Relaxed surfaces of Hf4ScN6 (Cmcm)

Miller indices refer to the conventional cell with roughly a = 3.1 Å, b = 10.5 Å, c = 16.1 Å. A slab's termination, or an adsorbate's site, needn't be the most stable one. Unless it was free, the lattice is the bulk crystal's, which may come from another functional.

A (001) slab (8 Hf, 12 N and 2 Sc atoms), relaxed in r2SCAN with the first 16 atoms held:
22
Lattice="3.1127 0 0 1.5564 5.2479 0 0 0 29.7331" pbc="T T F"
N 3.113 4.939 6.34
Hf 3.113 0.89 6.84
N 1.556 2.336 7.576
Hf 3.113 3.788 8.037
N 1.556 5.229 8.816
Hf 1.556 1.369 9.667
N 3.113 2.859 10.185
Hf 1.556 4.11 11.154
N 1.556 0.367 11.505
Sc 3.113 1.515 12.913
N 1.556 3.081 12.913
N 1.556 0.367 14.321
Hf 1.556 4.11 14.671
N 3.113 2.859 15.641
Hf 1.556 1.369 16.159
N 0 0 16.948
Hf 3.113 3.879 17.696
N 1.556 2.409 18.317
Hf 3.113 1.078 19.257
N 3.113 4.831 19.583
Sc 1.556 3.424 20.539
N 3.113 2.187 20.877

A (001) slab with CO added as an adsorbate (1 C, 16 Hf, 24 N, 1 O and 4 Sc atoms), relaxed in r2SCAN with the first 32 atoms held:
46
Lattice="1.5564 5.2479 0 -6.2255 0 0 0 0 29.7331" pbc="T T F"
N -3.113 4.939 6.34
N 0 4.939 6.34
Hf -3.113 0.89 6.84
Hf 0 0.89 6.84
N -4.669 2.336 7.576
N -1.556 2.336 7.576
Hf -3.113 3.788 8.037
Hf 0 3.788 8.037
N -4.669 5.229 8.816
N -1.556 5.229 8.816
Hf -4.669 1.369 9.667
Hf -1.556 1.369 9.667
N -3.113 2.859 10.185
N 0 2.859 10.185
Hf -4.669 4.11 11.154
Hf -1.556 4.11 11.154
N -4.669 0.367 11.505
N -1.556 0.367 11.505
Sc -3.113 1.515 12.913
Sc 0 1.515 12.913
N -4.669 3.081 12.913
N -1.556 3.081 12.913
N -4.669 0.367 14.321
N -1.556 0.367 14.321
Hf -4.669 4.11 14.671
Hf -1.556 4.11 14.671
N -3.113 2.859 15.641
N 0 2.859 15.641
Hf -4.669 1.369 16.159
Hf -1.556 1.369 16.159
N -3.113 0 16.948
N 0 0 16.948
Hf -3.098 3.87 17.718
Hf -0.008 3.876 17.698
N -1.566 2.374 18.227
N -4.663 2.426 18.363
Hf -3.114 1.043 19.195
Hf -0.032 1.15 19.276
N -3.16 4.828 19.574
N 0.061 4.838 19.562
Sc -4.689 3.466 20.473
N -0.055 2.312 20.873
Sc -1.49 3.805 20.875
N -3.094 2.203 21.168
C -3.03 0.912 21.382
O -2.928 0.128 22.368

A (001) slab with CO added as an adsorbate (1 C, 16 Hf, 24 N, 1 O and 4 Sc atoms), relaxed in r2SCAN with the first 34 atoms held:
46
Lattice="1.5564 5.2479 0 -6.2255 0 0 0 0 29.7331" pbc="T T F"
N -3.113 2.189 6.332
N 0 2.189 6.332
Sc -4.669 3.43 6.663
Sc -1.556 3.43 6.663
N -3.113 4.834 7.626
N 0 4.834 7.626
Hf -3.113 1.086 7.957
Hf 0 1.086 7.957
N -4.669 2.411 8.892
N -1.556 2.411 8.892
Hf -3.113 3.879 9.496
Hf 0 3.879 9.496
N -3.113 0 10.285
N 0 0 10.285
Hf -4.669 1.369 11.075
Hf -1.556 1.369 11.075
N -3.113 2.859 11.593
N 0 2.859 11.593
Hf -4.669 4.11 12.562
Hf -1.556 4.11 12.562
N -4.669 0.367 12.913
N -1.556 0.367 12.913
Sc -3.113 1.515 14.321
Sc 0 1.515 14.321
N -4.669 3.081 14.321
N -1.556 3.081 14.321
N -4.669 0.367 15.728
N -1.556 0.367 15.728
Hf -4.669 4.11 16.079
Hf -1.556 4.11 16.079
N -3.113 2.859 17.048
N 0 2.859 17.048
Hf -4.669 1.369 17.566
Hf -1.556 1.369 17.566
N -1.565 5.23 18.345
N -6.22 0.004 18.421
Hf -3.1 3.822 19.111
Hf -0.032 3.87 19.226
N -4.724 2.314 19.611
N -1.484 2.324 19.604
Hf -0.02 0.964 20.362
Hf -3.062 1.294 20.683
N -0.072 5.059 20.894
N -3.088 4.983 21.216
C -3.046 3.67 21.322
O -3.009 2.824 22.273

A (001) slab (16 Hf, 24 N and 4 Sc atoms), relaxed in r2SCAN with the first 32 atoms held:
44
Lattice="1.5564 5.2479 0 -6.2255 0 0 0 0 29.7331" pbc="T T F"
N -3.113 4.939 6.34
N 0 4.939 6.34
Hf -3.113 0.89 6.84
Hf 0 0.89 6.84
N -4.669 2.336 7.576
N -1.556 2.336 7.576
Hf -3.113 3.788 8.037
Hf 0 3.788 8.037
N -4.669 5.229 8.816
N -1.556 5.229 8.816
Hf -4.669 1.369 9.667
Hf -1.556 1.369 9.667
N -3.113 2.859 10.185
N 0 2.859 10.185
Hf -4.669 4.11 11.154
Hf -1.556 4.11 11.154
N -4.669 0.367 11.505
N -1.556 0.367 11.505
Sc -3.113 1.515 12.913
Sc 0 1.515 12.913
N -4.669 3.081 12.913
N -1.556 3.081 12.913
N -4.669 0.367 14.321
N -1.556 0.367 14.321
Hf -4.669 4.11 14.671
Hf -1.556 4.11 14.671
N -3.113 2.859 15.641
N 0 2.859 15.641
Hf -4.669 1.369 16.159
Hf -1.556 1.369 16.159
N -3.113 0 16.948
N 0 0 16.948
Hf -3.113 3.882 17.692
Hf 0 3.881 17.693
N -4.669 2.408 18.316
N -1.556 2.408 18.316
Hf -3.112 1.078 19.256
Hf 0 1.078 19.256
N -3.113 4.833 19.58
N 0.001 4.833 19.58
Sc -4.669 3.425 20.535
Sc -1.556 3.424 20.535
N -3.112 2.189 20.876
N 0 2.19 20.875
